Relaxed surfaces of Bi3In3Se8 (R-3m)

Miller indices refer to the conventional cell with roughly a = 8.6 Å, c = 20.7 Å. A slab's termination, or an adsorbate's site, needn't be the most stable one. Unless it was free, the lattice is the bulk crystal's, which may come from another functional.

A (31-42) slab (18 Bi, 18 In and 48 Se atoms), relaxed in r2SCAN+rVV10 with the first 35 atoms held:
84
Lattice="8.2758 0 0 -1.0382 25.2348 0 0 0 27.9258" pbc="T T F"
In 5.46 11.016 11.582
Bi 5.818 6.218 12.124
Se 7.641 12.537 12.128
Bi 5.298 18.836 12.124
Se 7.153 25.012 12.076
Se 2.956 25.135 12.121
Se 3.444 12.66 12.172
In 6.175 1.42 12.667
Se 5.249 21.644 13.004
Se 0.951 21.697 13.023
In 3.359 15.321 13.128
Bi 7.497 15.321 13.128
Se 5.768 8.945 13.233
Se 1.47 8.997 13.252
In 1.581 3.987 13.589
Se 3.762 5.507 14.135
Bi 1.42 11.806 14.131
Se 3.275 17.982 14.084
Se 7.354 18.105 14.128
Bi 0.901 24.423 14.131
Se 7.841 5.63 14.179
In 1.259 19.625 14.674
Se 1.37 14.614 15.011
Se 5.348 14.667 15.03
Bi 3.619 8.291 15.135
In 7.757 8.291 15.135
Se 1.889 1.915 15.24
Se 5.867 1.968 15.259
In 4.941 22.192 15.596
Bi 5.818 4.776 16.139
Se 7.672 10.952 16.091
Se 3.475 11.075 16.135
Bi 5.298 17.394 16.139
Se 7.122 23.712 16.142
Se 2.925 23.835 16.186
In 4.956 24.986 6.899
Se 5.622 4.792 7.566
Se 3.836 1.195 8.049
Se 8.084 1.315 8.105
Bi 5.19 20.364 8.502
Bi 5.648 7.969 8.61
Bi 7.937 3.889 8.846
Se 1.53 10.513 9.033
Se 5.597 10.591 9.092
In 1.147 17.618 9.116
In 4.185 3.453 9.246
Se 5.226 22.942 9.229
Se 0.872 23.04 9.314
Bi 1.887 0.597 9.93
Se 7.785 6.992 10.107
Se 7.259 19.769 10.121
Se 3.661 6.946 10.183
Se 3.201 19.578 10.154
Bi 1.412 12.876 10.26
In 1.591 8.59 10.671
Se 2.067 3.542 10.874
Se 6.232 3.496 11.051
In 7.232 22.423 11.136
Bi 3.013 22.461 11.147
Se 1.431 15.909 11.33
Se 5.317 16.045 11.358
Se 5.797 7.601 16.868
Se 1.499 7.572 16.964
In 1.733 5.002 17.134
In 3.844 1.301 17.203
Bi 8.019 1.289 17.209
Se 0.939 20.121 17.245
Se 5.14 20.194 17.388
In 1.251 15.422 17.498
Bi 1.414 10.861 17.901
In 5.967 13.875 17.975
Se 3.858 3.958 18.096
Se 7.851 4.031 18.113
Se 7.266 16.533 18.099
Se 3.397 16.69 18.222
Bi 0.808 23.165 18.307
Se 1.009 13.274 18.946
Bi 2.971 19.526 18.926
Se 1.924 0.625 19.004
Se 5.845 0.833 19.043
In 4.957 23.529 19.32
In 7.24 19.465 19.455
Se 2.886 22.268 20.12
Se 7.092 22.484 20.171

A (10-11) slab (12 Bi, 12 In and 32 Se atoms), relaxed in r2SCAN+rVV10 with the first 22 atoms held:
56
Lattice="8.2758 0 0 -0.5191 14.6215 0 0 0 28.3171" pbc="T T F"
Se 1.889 1.136 12.311
Se 5.867 1.182 12.344
Se 3.794 4.629 12.344
Se 5.768 8.447 12.311
Se 1.47 8.493 12.344
Se 7.672 11.94 12.344
Se 7.873 4.735 12.42
Se 3.475 12.046 12.42
In 1.778 6.047 13.363
In 5.656 13.358 13.363
Bi 5.818 3.499 14.159
Bi 1.42 10.81 14.159
In 1.581 0.951 14.954
In 5.46 8.262 14.954
Se 3.762 2.263 15.897
Se 7.641 9.574 15.897
Se 7.841 2.369 15.973
Se 5.768 5.816 15.973
Se 1.47 5.862 16.006
Se 3.444 9.68 15.973
Se 1.37 13.127 15.973
Se 5.348 13.173 16.006
In 1.611 5.726 7.484
Bi 5.719 8.333 7.62
Se 7.646 14.604 8.896
Se 3.896 0.041 8.966
Se 3.736 7.217 9.04
Se 5.706 10.777 9.036
Se 1.896 3.445 9.069
Se 7.758 7.422 9.094
Se 5.824 3.512 9.162
Se 1.373 10.796 9.187
In 5.518 13.46 10.071
In 3.835 2.273 10.493
Bi 8.096 2.35 10.514
Bi 1.371 13.392 10.493
Bi 3.538 9.722 10.717
In 7.693 9.718 10.693
Bi 5.824 5.882 10.755
Bi 3.7 4.587 17.6
In 7.821 4.592 17.624
Bi 1.413 8.427 17.562
Bi 5.866 0.917 17.824
In 3.403 12.037 17.824
Bi 7.418 11.959 17.803
In 1.72 0.849 18.247
Se 5.864 3.513 19.13
Se 7.756 6.887 19.223
Se 1.414 10.797 19.155
Se 5.342 10.864 19.248
Se 1.531 3.532 19.281
Se 3.501 7.092 19.277
Se 3.342 14.268 19.351
Se 7.348 14.327 19.421
Bi 1.518 5.976 20.697
In 5.627 8.583 20.833

A (12-32) slab (12 Bi, 12 In and 32 Se atoms), relaxed in r2SCAN+rVV10 with the first 21 atoms held:
56
Lattice="11.8858 0 0 -5.4008 13.1149 0 0 0 24.7396" pbc="T T F"
In 1.824 11.319 10.677
Se 0.059 2.534 11.315
Bi 9.005 2.648 11.404
Se -2.62 9.219 11.4
Se 3.342 9.192 11.409
Bi 6.304 9.206 11.404
Se 6.065 2.762 11.494
In -1.101 7.092 12.131
Se 6.426 11.889 12.608
Se 3.295 5.334 12.736
In 6.124 5.297 12.749
Bi -2.52 11.854 12.749
Se 8.952 5.26 12.762
Se 0.42 11.819 12.889
In 1.463 3.501 13.367
Se 6.182 7.831 14.004
Se 2.981 1.374 14.098
Bi 5.943 1.387 14.093
Se 8.905 1.401 14.089
Bi 3.243 7.945 14.093
Se 0.303 8.059 14.183
Se 2.707 7.521 7.339
Se -2.071 7.973 7.406
Se 5.896 1.245 7.512
In 7.378 6.135 7.612
Se 0.029 1.074 7.731
Bi 8.543 1.345 7.697
In 0.423 8.19 8.222
Se 3.068 3.927 8.561
Se 0.394 10.782 8.645
Se 8.994 3.807 8.74
Bi 0.264 3.56 8.759
Bi -2.571 10.281 8.796
Se 6.465 10.465 8.808
In 4.518 2.028 9.526
Bi 3.28 6.529 9.849
In -5.275 12.866 9.976
Se 9.046 0.017 10.082
Se 0.373 6.377 10.168
Se 6.23 6.507 10.274
Se -2.521 13.108 10.263
In 4.85 12.375 14.756
Se 6.121 4.077 15.157
Bi 9.029 4.388 15.437
In 0.701 11.093 15.447
Se 0.146 4.103 15.582
Se -2.005 10.629 15.583
Se 3.245 10.446 15.664
Bi 2.75 0.014 16.516
Bi 0.323 6.665 16.503
In 7.251 8.93 16.469
In 3.522 3.922 16.58
Se -2.724 6.725 16.635
Se 3.147 6.652 16.649
Se 5.895 0.255 16.679
Se 6.527 12.706 16.662

A (13-44) slab (18 Bi, 18 In and 48 Se atoms), relaxed in r2SCAN+rVV10 with the first 28 atoms held:
84
Lattice="11.8858 0 0 0.7228 18.6068 0 0 0 25.047" pbc="T T F"
Se 3.143 7.598 11.032
Se 9.105 7.573 11.045
Bi 12.067 7.585 11.039
Se 3.657 16.924 11.021
In 6.485 16.889 11.039
Se 9.313 16.854 11.057
Se 12.188 10.414 11.842
Se 5.821 0.971 11.915
In 1.824 15.201 11.909
Bi 2.881 1.097 11.987
Bi 3.243 10.4 11.987
Se 11.827 1.223 12.059
In 4.661 5.599 12.064
Se 6.182 10.386 12.131
Se 9.057 3.946 12.916
In 11.886 3.912 12.934
Se 3.342 13.202 12.941
Bi 6.304 13.215 12.934
Se 9.266 13.228 12.928
Se 2.828 3.877 12.952
Se 6.426 16.044 13.738
In 7.225 2.224 13.805
Se 11.945 6.601 13.81
Bi 9.005 6.726 13.882
Bi 9.366 16.03 13.882
Se 6.065 6.852 13.954
In 10.785 11.229 13.959
Se 12.306 16.016 14.026
Se 3.817 5.952 7.177
Se 8.462 5.332 7.267
Se 3.413 15.083 7.307
Se 9.338 15.181 7.433
Bi 12.027 15.233 7.546
In 1.633 4.153 7.829
In 5.198 12.961 7.886
In 6.23 6.278 8.063
Se 12.199 8.522 8.321
Se 6.179 8.879 8.286
Bi 3.604 17.491 8.297
Bi 3.222 8.489 8.381
Se 12.46 17.776 8.377
Se 6.502 17.755 8.484
Se 8.878 1.955 8.935
Se 9.389 11.326 8.868
Bi 5.822 1.798 9.235
Se 2.99 11.326 9.249
In 12.112 11.054 9.27
Se 3.012 2.089 9.38
Bi 9.1 4.599 9.802
Se 12.234 13.829 9.889
Bi 9.238 14.017 9.877
In 7.824 9.666 10.138
In 10.198 0.182 10.236
Se 6.368 14.297 10.221
Se 6.205 4.713 10.259
Se 12.037 4.771 10.364
Se 8.815 9.518 14.744
Se 8.783 0.239 14.806
Se 3.221 9.511 14.756
Se 2.844 0.232 14.896
Bi 0.005 0.161 14.963
In 5.97 9.751 15.005
Se 0.131 3.072 15.499
Bi 3.142 3.235 15.637
Bi 3.13 12.469 15.634
In 1.574 7.634 15.69
Se 6.106 12.321 15.705
In 4.883 16.758 15.772
Se 5.942 3.009 15.869
Se 12.143 12.534 15.998
In 9.387 3.135 16.532
In 12.324 15.161 16.545
Bi 5.962 6.136 16.604
Se 9.023 6.034 16.737
Se 9.397 15.206 16.732
Se 3.093 5.797 16.785
Se 3.258 15 16.834
Bi 9.394 8.68 17.297
Se 6.072 8.698 17.423
Bi 9.206 17.794 17.374
Se 12.059 8.82 17.461
Se 12.22 17.667 17.555
Se 6.389 17.42 17.736
In 6.666 14.483 18.087

A (13-41) slab (18 Bi, 18 In and 48 Se atoms), relaxed in r2SCAN+rVV10 with the first 32 atoms held:
84
Lattice="14.1834 0 0 -1.9601 14.4988 0 0 0 26.6585" pbc="T T F"
Se 8.546 7.607 11.168
Se 9.413 0.29 11.275
Se 2.431 0.395 11.307
Se 1.455 7.535 11.401
In -0.115 1.296 11.584
Bi 4.829 2.056 11.818
In 9.772 2.816 12.052
Se 6.243 11.075 12.236
Se 7.227 3.717 12.33
Se 0.245 3.821 12.362
Se -0.849 11.004 12.468
In 2.566 5.367 12.837
Bi 1.586 12.616 12.837
Bi 8.677 12.616 12.837
Se 4.02 14.229 13.207
Se 4.887 6.912 13.313
Se 12.088 7.017 13.345
Se 11.112 14.157 13.439
In 9.543 7.917 13.623
Bi 0.303 8.678 13.857
In 5.246 9.438 14.091
Se 3.677 3.198 14.274
Se 2.701 10.339 14.368
Se 9.902 10.443 14.4
Se 10.769 3.127 14.507
Bi 6.112 4.739 14.876
Bi 13.203 4.739 14.876
In 12.223 11.989 14.876
Se 1.455 6.352 15.245
Se 0.361 13.534 15.352
Se 7.562 13.639 15.384
Se 8.546 6.28 15.478
Se 9.547 1.7 7.449
Se 8.672 8.737 7.386
Bi 12.07 3.553 7.918
Se 6.975 5.049 8.11
Se 0.236 5.035 8.329
Se -0.989 12.36 8.311
Se 6.265 12.344 8.425
In 1.918 2.817 8.651
In 7.627 2.735 8.751
In 2.205 8.953 8.917
Bi 1.205 13.669 8.938
Bi 8.511 13.977 8.883
In 10.088 7.41 9.001
Se 13.06 1.326 9.129
Se 4.961 8.239 9.184
Se 12.513 8.415 9.151
Se 5.976 0.879 9.463
Bi 7.284 9.807 9.512
Se 10.623 4.865 9.779
In 12.191 10.825 10.116
Se 2.738 11.79 10.283
Se 9.719 11.546 10.393
Se 3.615 4.352 10.537
Bi 6.003 6.035 10.478
Bi 13.34 6.102 10.709
In 5.147 13.153 10.74
In 5.073 14.358 15.639
Bi 11.858 0.606 15.943
In 2.738 1.556 16.091
Se 0.154 2.349 16.155
Se 6.544 9.536 16.218
Se -0.736 9.905 16.246
Se 7.335 2.432 16.429
In 9.874 3.956 16.947
Bi 1.773 11.214 16.859
Bi 8.909 11.047 17.195
Se 11.171 12.913 17.231
Se 5.057 5.691 17.43
Se 12.23 5.507 17.512
Se 4.037 12.995 17.6
Se 10.263 8.743 17.871
In 2.24 6.355 18.023
Bi 7.882 7.369 17.993
In 5.182 10.668 18.169
Se 3.601 1.86 18.44
Se 2.981 9.249 18.396
Se 11.112 1.928 18.461
Bi 13.397 3.308 18.544
Bi 5.877 3.384 18.567
In 13.041 8.259 18.619
Se 8.676 4.963 19.055
Se 7.294 10.484 19.559

A (21-34) slab (15 Bi, 15 In and 40 Se atoms), relaxed in r2SCAN+rVV10 with the first 22 atoms held:
70
Lattice="8.2758 0 0 0.5191 20.788 0 0 0 26.8414" pbc="T T F"
Se 2.508 5.116 12.11
In 7.213 17.956 12.103
Se 6.806 5.148 12.156
Bi 6.856 10.229 12.202
Se 6.905 15.31 12.249
Bi 2.977 20.623 12.202
In 6.498 2.503 12.302
Se 2.928 15.343 12.295
Se 0.604 8.398 13.305
Se 4.801 8.473 13.412
Bi 0.779 13.676 13.421
In 4.917 13.676 13.421
Se 5.032 18.878 13.429
Se 0.954 18.953 13.537
In 2.816 4.061 14.54
Se 6.905 12.009 14.546
Bi 6.856 6.728 14.639
Se 2.928 12.041 14.593
Bi 2.977 17.122 14.639
Se 2.508 1.415 14.685
Se 6.806 1.447 14.732
In 2.62 9.395 14.738
Se 2.448 1.629 7.474
Se 6.578 1.768 7.463
In 4.942 20.429 7.737
Bi 6.893 17.253 7.926
Se 4.6 5.205 8.519
Bi 0.352 0.273 8.573
Se 0.714 5.279 8.644
Se 0.702 15.566 8.647
Se 4.888 15.552 8.56
In 6.826 3.956 8.735
In 2.817 11.188 9.148
Bi 2.751 3.425 9.721
Se 2.555 8.429 9.823
Se 2.996 19.097 9.786
Se 6.9 19.092 9.837
Se 6.859 8.433 9.939
In 2.825 16.532 9.932
Bi 6.978 13.728 9.966
In 0.61 6.887 10.833
Se 4.592 1.443 10.918
Se 0.45 1.682 10.946
Bi 4.613 6.947 10.883
Se 0.613 11.922 10.935
Se 4.878 12.176 11.203
Se 4.902 15.173 15.592
Se 0.837 15.412 15.625
Se 4.846 5.05 15.845
In 1.042 20.544 15.845
Bi 5.099 20.501 15.804
Se 0.708 5.092 15.924
Bi 2.774 13.478 16.944
Se 2.967 18.973 16.92
Se 6.709 8.46 17.035
In 6.79 11.115 17.023
Bi 6.844 3.374 17.114
Se 7.34 19.078 17.124
Se 2.824 8.623 17.207
In 4.714 6.743 17.937
Bi 0.772 6.775 18.141
Se 0.549 1.457 18.163
Se 4.752 1.626 18.186
Se 0.569 12.126 18.187
In 6.921 14.452 18.175
Se 4.885 12.176 18.347
Bi 6.752 0.034 19.131
Se 6.697 5.287 19.196
Se 2.9 5.641 19.525
In 2.732 2.855 20.14

A (10-10) slab (15 Bi, 15 In and 40 Se atoms), relaxed in r2SCAN+rVV10 with the first 22 atoms held:
70
Lattice="8.5314 0 0 0 19.951 0 0 0 26.774" pbc="T T F"
Se 4.266 11.686 12.015
Se 0 1.68 12.156
In 0 6.65 12.156
Se 0 11.621 12.156
In 0 14.335 12.156
Bi 4.266 16.626 12.156
In 0 18.917 12.156
Se 4.266 1.615 12.296
Se 2.011 8.265 13.317
Se 6.52 8.265 13.317
Bi 2.133 3.325 13.387
Bi 6.399 3.325 13.387
Se 2.254 18.336 13.457
Se 6.277 18.336 13.457
Se 0 5.035 14.478
In 4.266 0 14.618
Se 4.266 4.971 14.618
In 4.266 7.685 14.618
Bi 0 9.975 14.618
In 4.266 12.266 14.618
Se 4.266 14.98 14.618
Se 0 14.916 14.759
In 0 19.863 7.55
Se 4.266 14.681 7.614
Se 0 14.563 7.789
Se 2.227 11.366 8.439
Se 6.305 11.366 8.439
Se 2.103 1.649 8.53
Se 6.428 1.649 8.53
Bi 2.119 16.273 8.654
Bi 6.412 16.273 8.654
In 4.266 5.2 9.223
In 0 12.38 9.294
In 4.266 12.816 9.507
In 4.266 0.913 9.732
Se 4.266 8.13 9.732
Bi 0 3.216 9.845
Se 0 18.05 9.793
Se 4.266 18.155 9.759
Se 0 8.175 9.934
Bi 2.267 9.706 10.773
Bi 6.264 9.706 10.773
Se 2.34 14.764 10.909
Se 6.192 14.764 10.909
Se 1.941 5.049 11.049
Se 6.59 5.049 11.049
Se 2.308 1.579 15.658
Se 6.224 1.579 15.658
Bi 2.17 16.7 15.815
Bi 6.361 16.7 15.815
Se 1.928 11.812 15.929
Se 6.603 11.812 15.929
Se 4.266 18.345 16.809
Bi 4.266 3.403 16.901
Se 0 18.373 16.947
In 0 5.769 17.004
Se 0 8.429 16.973
Se 4.266 8.378 17.059
In 0 13.399 17.229
Bi 2.209 10.21 18.141
Bi 6.322 10.21 18.141
In 0 2.498 18.239
Se 1.993 4.732 18.202
Se 6.538 4.732 18.202
Se 1.938 15.074 18.306
Se 6.593 15.074 18.306
Bi 0 16.788 19.093
Se 0 11.742 19.299
Se 4.266 11.761 19.266
In 4.266 14.388 20.227
